Relaxed structures: Tl(0001) on Ta2C(01−12) (anti-CdI2 structure)

The metal film is strained to fit the substrate, and the learned potential PET-MAD placed it. DFT then relaxed the substrate's upper half and the film's two nearest planes, with the rest of the film rigid.

The strained film alone (44 Tl atoms), relaxed in r2SCAN+rVV10:
44
Lattice="-6.2056 -7.2948 0 9.3085 -7.2948 0 0 0 29.7116" pbc="T T F"
Tl 1.301 -11.267 15.748
Tl 6.088 -7.297 15.727
Tl 3.273 -13.924 15.763
Tl 4.68 -10.617 15.824
Tl -0.663 -8.602 15.764
Tl 2.731 -7.924 15.8
Tl -2.634 -5.973 15.811
Tl 0.75 -5.283 15.786
Tl 4.122 -4.628 15.81
Tl -1.238 -2.644 15.786
Tl 2.164 -1.951 15.759
Tl 4.536 -12.554 18.545
Tl -0.802 -10.544 18.529
Tl 2.561 -9.888 18.532
Tl 5.955 -9.205 18.535
Tl 0.59 -7.219 18.541
Tl 7.361 -5.916 18.504
Tl 2.012 -3.909 18.539
Tl 0.044 -1.266 18.535
Tl -2.787 -7.911 18.556
Tl 3.992 -6.574 18.556
Tl -1.385 -4.571 18.555
Tl 3.31 -13.924 21.226
Tl 1.335 -11.272 21.226
Tl 4.72 -10.608 21.226
Tl -0.639 -8.619 21.226
Tl 2.745 -7.956 21.226
Tl 6.13 -7.293 21.226
Tl -2.614 -5.966 21.226
Tl 0.771 -5.303 21.226
Tl 4.156 -4.64 21.226
Tl -1.204 -2.651 21.226
Tl 2.181 -1.987 21.226
Tl 1.523 -13.261 23.984
Tl -0.451 -10.608 23.984
Tl 2.934 -9.945 23.984
Tl 6.319 -9.282 23.984
Tl -2.426 -7.956 23.984
Tl 0.959 -7.293 23.984
Tl 4.344 -6.63 23.984
Tl -4.4 -5.303 23.984
Tl -1.015 -4.64 23.984
Tl 2.369 -3.977 23.984
Tl 0.395 -1.324 23.984

The substrate's slab alone (25 C and 50 Ta atoms), relaxed in r2SCAN+rVV10:
75
Lattice="-6.2056 -7.2948 0 9.3085 -7.2948 0 0 0 29.7116" pbc="T T F"
Ta -1.55 -9.167 5.5
Ta 1.553 -9.167 5.5
Ta 4.655 -9.167 5.5
Ta -1.55 -1.873 5.5
Ta 1.553 -1.873 5.5
C 0.001 -10.661 5.597
C 3.104 -10.661 5.597
C 6.207 -10.661 5.597
C 0.001 -3.366 5.597
C 3.104 -3.366 5.597
Ta 1.553 -12.096 6.101
Ta 4.656 -12.096 6.101
Ta -1.55 -4.801 6.101
Ta 1.553 -4.801 6.101
Ta 4.656 -4.801 6.101
Ta 3.103 -14.427 7.158
Ta -3.102 -7.133 7.158
Ta 0.001 -7.133 7.158
Ta 3.104 -7.133 7.158
Ta 6.206 -7.133 7.158
C -1.551 -8.644 7.527
C 1.552 -8.644 7.527
C 4.655 -8.644 7.527
C 7.758 -8.644 7.527
C 1.552 -1.349 7.527
Ta 0.001 -10.141 7.847
Ta 3.104 -10.141 7.847
Ta 6.206 -10.141 7.847
Ta 0.001 -2.846 7.847
Ta 3.104 -2.846 7.847
Ta 1.551 -12.459 8.99
Ta 4.654 -12.459 8.99
Ta -1.551 -5.164 8.99
Ta 1.551 -5.164 8.99
Ta 4.654 -5.164 8.99
C 3.103 -13.966 9.308
C -3.103 -6.671 9.308
C 0 -6.671 9.308
C 3.103 -6.671 9.308
C 6.206 -6.671 9.308
Ta -4.654 -8.173 9.62
Ta -1.551 -8.173 9.62
Ta 1.552 -8.173 9.62
Ta 4.655 -8.173 9.62
Ta 7.757 -8.173 9.62
Ta -0.001 -10.491 10.766
Ta 3.102 -10.491 10.766
Ta 6.205 -10.491 10.766
Ta 0 -3.196 10.766
Ta 3.102 -3.196 10.766
C 1.551 -11.987 11.085
C 4.654 -11.987 11.085
C -1.552 -4.692 11.085
C 1.551 -4.692 11.085
C 4.654 -4.692 11.085
Ta 3.103 -13.5 11.456
Ta -3.102 -6.205 11.456
Ta 0.001 -6.205 11.456
Ta 3.103 -6.205 11.456
Ta 6.206 -6.205 11.456
Ta -1.552 -8.538 12.513
Ta 1.551 -8.538 12.513
Ta 4.654 -8.538 12.513
Ta 7.757 -8.538 12.513
Ta 1.551 -1.243 12.513
C -0.001 -9.972 13.014
C 3.102 -9.972 13.014
C 6.205 -9.972 13.014
C -0.001 -2.677 13.014
C 3.102 -2.677 13.014
Ta 1.551 -11.464 13.111
Ta 4.654 -11.464 13.111
Ta -1.552 -4.169 13.111
Ta 1.551 -4.169 13.111
Ta 4.654 -4.169 13.111

The strained film alone (44 Tl atoms), relaxed in r2SCAN+rVV10:
44
Lattice="-6.2056 -7.2948 0 9.3085 -7.2948 0 0 0 29.7116" pbc="T T F"
Tl 2.882 -13.294 15.28
Tl 0.907 -10.642 15.28
Tl 4.292 -9.979 15.28
Tl -4.452 -8.652 15.28
Tl -1.067 -7.989 15.28
Tl 2.318 -7.326 15.28
Tl 5.703 -6.663 15.28
Tl -3.042 -5.336 15.28
Tl 0.343 -4.673 15.28
Tl 3.728 -4.01 15.28
Tl -1.631 -2.021 15.28
Tl 0.706 -12.536 18.029
Tl 4.091 -11.873 18.029
Tl -1.268 -9.883 18.029
Tl 2.116 -9.22 18.029
Tl 5.501 -8.557 18.029
Tl -3.243 -7.231 18.029
Tl 0.142 -6.568 18.029
Tl 3.527 -5.905 18.029
Tl -1.833 -3.915 18.029
Tl 1.552 -3.252 18.029
Tl -0.422 -0.599 18.029
Tl 2.827 -13.228 20.699
Tl 0.852 -10.575 20.699
Tl 4.237 -9.912 20.699
Tl 7.622 -9.249 20.699
Tl -4.507 -8.586 20.699
Tl -1.122 -7.922 20.699
Tl 2.263 -7.259 20.699
Tl 5.648 -6.596 20.699
Tl -3.097 -5.27 20.699
Tl 0.288 -4.607 20.699
Tl 3.673 -3.943 20.699
Tl 1.04 -12.565 23.457
Tl 4.425 -11.901 23.457
Tl -0.934 -9.912 23.457
Tl 2.451 -9.249 23.457
Tl 5.836 -8.586 23.457
Tl -2.909 -7.259 23.457
Tl 0.476 -6.596 23.457
Tl 3.861 -5.933 23.457
Tl -1.498 -3.943 23.457
Tl 1.887 -3.28 23.457
Tl -0.088 -0.628 23.457
